Relaxed structures: P63/mmc MnBi(10-10) on Fm-3m Au(110)

1 cell of MnBi(10-10) on 2 of Au(110), with [1-210] along [001]; the film is strained by −3.0% and −3.9% in the plane and +3.8% along its normal. The learned potential PET-MAD placed the film on the substrate, for up to three pairs of terminations. DFT then relaxed up to 6 Å on each side of the interface, with the rest of the substrate held and the rest of the film rigid, and the same atoms of each slab alone.

The interface (16 Au, 8 Bi and 8 Mn atoms), relaxed in r2SCAN+rVV10:
32
Lattice="0 4.1116 0 -5.8147 0 0 0 0 40.32" pbc="T T F"
Au -4.355 2.052 7.239
Au -1.448 2.052 7.239
Au -5.81 4.108 8.498
Au -2.903 4.108 8.498
Au -4.357 2.054 10.082
Au -1.45 2.054 10.082
Au -5.813 0.001 11.496
Au -2.906 0.001 11.496
Au -4.38 2.058 12.995
Au -1.416 2.058 12.973
Au -2.874 0.003 14.334
Au -5.762 0.004 14.529
Au -1.301 2.061 15.906
Au -4.317 2.061 15.964
Au -2.703 0.006 17.122
Au -5.792 0.011 17.761
Bi -3.492 2.065 18.996
Mn -1.725 0.01 19.854
Mn -4.804 0.01 20.266
Bi -0.477 2.067 21.479
Bi -3.233 0.018 22.6
Mn -4.715 2.074 23.946
Mn -1.841 2.075 23.997
Bi -0.349 0.019 25.231
Bi -3.256 2.075 26.514
Mn -4.71 0.019 27.797
Mn -1.803 0.019 27.797
Bi -0.349 2.075 29.08
Bi -3.256 0.019 30.363
Mn -4.71 2.075 31.646
Mn -1.803 2.075 31.646
Bi -0.349 0.019 32.929

The strained slab of P63/mmc MnBi(10-10) alone (8 Bi and 8 Mn atoms), relaxed in r2SCAN+rVV10:
16
Lattice="0 4.1116 0 -5.8147 0 0 0 0 28" pbc="T T F"
Bi -3.196 2.076 6.908
Mn -4.598 0.02 8.273
Mn -1.794 0.02 8.274
Bi -0.289 2.075 9.52
Bi -3.198 0.016 10.799
Mn -4.651 2.071 12.081
Mn -1.746 2.071 12.08
Bi -0.292 0.015 13.358
Bi -3.2 2.07 14.641
Mn -4.653 0.015 15.924
Mn -1.746 0.015 15.924
Bi -0.292 2.07 17.207
Bi -3.2 0.015 18.491
Mn -4.653 2.07 19.773
Mn -1.746 2.07 19.773
Bi -0.292 0.015 21.056
